Relaxed structures: amorphous C87Si13 at 3.067 g/cm³

A learned potential made each cell by melting and quenching, and DFT then relaxed it at 0 K.

A cell of the glass, at a fixed density (C87Si13), relaxed in r2SCAN+rVV10:
100
Lattice="9.1395 0 0 0 9.1395 0 0 0 9.1395" pbc="T T T"
C 7.485 6.65 0.004
Si 7.851 3.858 0.083
Si 2.459 2.779 0.247
C 4.138 5.773 0.33
Si 1.197 0.231 0.35
C 7.006 7.956 0.428
C 7.075 5.455 0.525
C 4.224 0.435 0.622
Si 1.178 5.048 0.616
C 0.966 7.647 1.023
C 4.116 8.269 0.954
C 4.213 2.812 1.069
C 7.261 0.62 1.414
C 0.057 3.752 1.45
C 2.867 5.399 1.431
Si 5.592 5.319 1.524
C 4.327 1.431 1.644
C 1.206 2.748 1.645
C 6.626 8.379 1.67
C 0.757 1.303 1.928
C 5.096 3.612 2.085
Si 6.195 2.017 2.151
C 0.543 7.448 2.342
C 4.284 7.962 2.404
C 8.399 0.751 2.459
Si 2.565 3.944 2.698
C 5.86 7.819 2.827
Si 3.324 6.479 2.875
C 4.114 1.164 3.09
C 8.92 8.506 3.107
Si 8.768 4.048 3.228
C 5.894 6.318 3.153
C 7.511 1.568 3.521
C 4.31 3.549 3.499
C 3.816 8.911 3.517
C 0.898 6.435 3.599
Si 1.149 0.836 3.67
C 1.253 4.848 3.798
C 4.283 2.14 4.03
Si 7.311 5.5 4.023
C 4.668 5.975 4.107
C 2.163 7.158 4.134
C 2.421 8.765 4.131
C 6.004 8.567 4.189
C 8.431 7.945 4.329
C 8.174 2.613 4.43
C 6.759 0.678 4.474
C 4.806 4.514 4.573
C 8.913 6.578 4.602
C 4.613 8.463 4.807
C 7.343 8.549 5.032
C 0.283 2.112 5.11
C 6.278 4.265 5.075
C 4.266 7.017 5.293
C 1.365 4.671 5.357
C 2.548 0.382 5.547
C 4.673 1.772 5.452
C 7.006 2.903 5.484
C 2.72 6.639 5.499
C 6.191 1.516 5.596
C 4.114 0.32 5.875
C 1.091 3.218 5.924
C 4.048 4.368 5.873
C 0.407 5.91 5.897
C 2.716 5.107 5.97
C 1.228 0.137 6.237
C 0.156 1.158 6.245
C 4.113 2.88 6.412
Si 2.463 2.077 6.534
C 1.54 6.903 6.526
C 7.152 8.355 6.529
C 6.305 4.732 6.557
C 7.136 5.919 6.65
C 4.974 6.753 6.638
C 6.451 7.051 6.613
C 0.769 8.11 6.646
C 6.283 0.506 6.911
C 4.891 5.202 6.924
C 7.171 3.53 6.957
C 8.533 5.677 7.034
C 4.72 0.036 7.306
C 0.619 3.527 7.347
C 8.553 1.194 7.395
C 8.64 8.077 7.437
C 8.481 4.186 7.491
C 2.638 5.132 7.593
C 4.546 7.688 7.75
C 7.087 1.255 7.945
C 1.938 6.426 7.86
C 6.651 2.701 8.197
C 1.675 4.048 8.227
C 4.101 4.87 8.195
C 8.659 6.749 8.189
C 2.549 1.23 8.346
Si 4.749 2.86 8.282
C 8.824 0.125 8.381
C 4.104 0.949 8.388
C 0.879 6.639 8.974
C 4.204 7.262 9.044
C 7.502 0.214 9.116

A cell of the glass, at a fixed density (C87Si13), relaxed in r2SCAN+rVV10:
100
Lattice="9.1395 0 0 0 9.1395 0 0 0 9.1395" pbc="T T T"
Si 7.581 2.091 0.02
C 2.179 2.531 0.025
C 6.333 6.991 0.063
Si 8.737 4.749 0.209
C 3.602 1.767 0.336
Si 8.231 7.403 0.347
C 3.471 6.005 0.437
C 1.96 6.227 0.557
C 1.397 4.806 0.702
C 6.006 4.565 0.92
C 9.084 8.985 0.94
C 4.505 4.003 1.065
C 4.729 8.809 1.093
C 3.38 0.471 1.192
C 8.238 3.28 1.35
Si 6.23 0.874 1.444
C 1.654 2.559 1.45
C 6.2 6.047 1.375
C 4.195 2.607 1.462
Si 1.642 8.872 1.599
C 8.592 6.21 1.744
C 1.807 7.017 1.796
C 1.474 4.022 1.941
C 3.922 6.059 1.881
C 7.022 4.046 2.033
C 0.363 2.938 2.148
C 7.376 5.618 2.343
C 5.231 6.635 2.315
C 2.891 2.493 2.351
C 3.961 4.645 2.368
C 5.099 8.123 2.357
C 5.287 2.142 2.504
C 0.585 6.761 2.521
C 2.966 6.772 2.619
Si 7.853 8.887 2.609
C 3.182 1.07 2.771
C 2.632 3.99 2.903
C 6.072 3.409 3.096
C 1.922 0.393 3.39
C 4.991 4.515 3.494
C 5.164 8.856 3.494
C 4.457 1.046 3.561
C 0.261 2.463 3.608
C 5.463 6.019 3.708
C 0.774 7.386 3.704
C 7.035 6.065 3.789
C 3.211 7.229 3.83
C 1.196 1.507 4.168
C 7.602 7.479 4.166
C 2.056 8.074 4.17
Si 7.749 1.372 4.298
C 2.24 4.479 4.306
C 9.114 3.708 4.36
C 6.645 2.969 4.466
C 0.813 4.746 4.612
C 4.488 6.909 4.666
C 4.513 3.993 4.815
C 9.008 7.319 4.784
C 5.363 8.225 4.829
C 7.792 3.831 5.004
C 7.595 5.306 5.016
C 4.106 1.047 5.095
C 3.183 4.393 5.291
C 9.068 5.861 5.347
C 6.755 7.875 5.329
C 5.421 3.162 5.401
C 1.592 1.748 5.529
C 1.897 8.083 5.627
C 4.787 0.064 5.76
C 2.948 1.477 5.88
C 0.553 8.224 5.882
C 4.061 6.742 6.109
Si 7.413 0.117 6.415
Si 7.129 6.308 6.486
C 2.952 7.554 6.459
C 0.862 2.202 6.665
C 2.899 4.477 6.709
Si 8.408 3.284 6.769
C 8.934 5.979 6.925
C 3.008 1.49 7.247
Si 5.221 3.087 7.247
C 9.031 8.5 7.168
C 4.673 6.047 7.447
C 1.768 4.421 7.487
C 0.246 4.654 7.493
Si 5.3 0.131 7.558
C 4.141 4.601 7.594
C 1.705 1.793 7.89
C 6.89 3.332 7.944
C 0.166 7.117 7.893
C 2.731 7.397 7.855
C 6.184 5.982 7.998
C 4.228 1.604 8.067
Si 0.181 0.727 8.429
C 1.579 7.004 8.438
C 3.986 6.931 8.522
C 6.752 4.683 8.701
C 2.247 4.05 8.869
C 5.073 7.945 8.974
C 3.658 4.581 9.056

A cell of the glass, at a fixed density (C87Si13), relaxed in r2SCAN+rVV10:
100
Lattice="9.1395 0 0 0 9.1395 0 0 0 9.1395" pbc="T T T"
C 2.342 1.769 0.067
C 7.467 4.963 0.174
C 5.247 8.603 0.203
C 1.803 5.692 0.258
C 3.792 8.941 0.278
C 2.578 3.241 0.352
C 1.389 4.21 0.401
C 8.61 2.805 0.513
C 8.178 6.291 0.504
C 1.228 1.051 0.624
C 4.615 4.629 0.695
C 6.176 0.415 0.934
C 9.033 1.557 0.923
C 2.826 8.29 1.025
C 1.47 8.808 1.047
C 4.86 3.158 1.074
C 7.825 3.816 1.184
C 3.358 3.245 1.639
C 2.429 5.934 1.645
Si 7.974 0.253 1.698
C 3.584 4.805 1.902
C 8.017 6.47 1.929
C 3.163 7.186 1.894
Si 0.625 4.233 2.126
C 5.74 1.16 2.233
C 5.756 2.671 2.193
C 0.467 8.44 2.188
C 6.963 3.573 2.288
C 0.066 7.008 2.624
C 2.683 2.398 2.666
C 1.233 5.94 2.664
C 4.462 0.558 2.772
C 7.026 6.083 2.835
C 3.156 1.111 3.003
C 3.974 7.279 3.004
C 6.85 0.549 3.147
C 1.5 3.044 3.163
C 6.744 4.679 3.241
C 4.817 8.41 3.167
C 4.138 4.854 3.275
C 1.052 8.888 3.501
C 2.272 0.262 3.804
Si 5.173 3.371 3.812
C 6.192 8.446 3.782
C 3.945 6.109 3.967
C 7.049 7.105 3.978
C 7.425 1.446 4.112
C 8.653 7.043 4.097
Si 2.073 6.128 4.315
C 7.615 4.577 4.508
C 0.44 8.125 4.709
C 8.708 5.616 4.804
C 8.494 1.194 4.895
C 6.556 2.417 4.913
Si 1.122 3.271 4.894
C 2.589 8.953 5.242
C 5.92 8.922 5.292
C 0.897 5.137 5.363
C 6.573 6.64 5.403
C 1.775 7.663 5.367
Si 4.062 2.638 5.538
C 7.627 3.354 5.481
C 8.809 2.409 5.629
Si 4.782 6.025 5.647
C 8.957 9.111 5.648
C 7.471 5.497 5.699
C 6.1 1.286 5.929
C 2.353 2.323 5.9
C 1.964 0.919 6.032
C 6.691 7.977 6.059
Si 4.248 8.749 6.144
C 4.393 4.309 6.358
C 7.841 8.562 6.632
C 0.781 0.602 6.731
C 4.733 1.34 6.659
C 7.424 4.313 6.733
C 0.839 5.847 6.678
C 1.621 7.102 6.75
C 9.119 1.868 7.022
C 2.034 3.228 7.019
C 4.345 7.088 7.139
C 3.152 4.31 7.335
Si 7.315 1.064 7.387
C 0.861 2.889 7.623
Si 5.774 4.145 7.587
Si 2.826 6.131 7.741
C 0.101 5.656 7.766
C 8.257 8.039 7.879
C 8.321 4.564 8.021
Si 0.868 8.129 8.141
C 4.727 1.551 8.183
Si 5.693 7.043 8.47
C 5.925 0.735 8.661
C 4.906 2.893 8.694
C 0.251 3.608 8.678
C 3.692 3.844 8.678
C 7.491 7.262 8.659
C 3.484 1.027 8.841
C 0.482 6.381 9.018
C 5.84 5.285 9.084
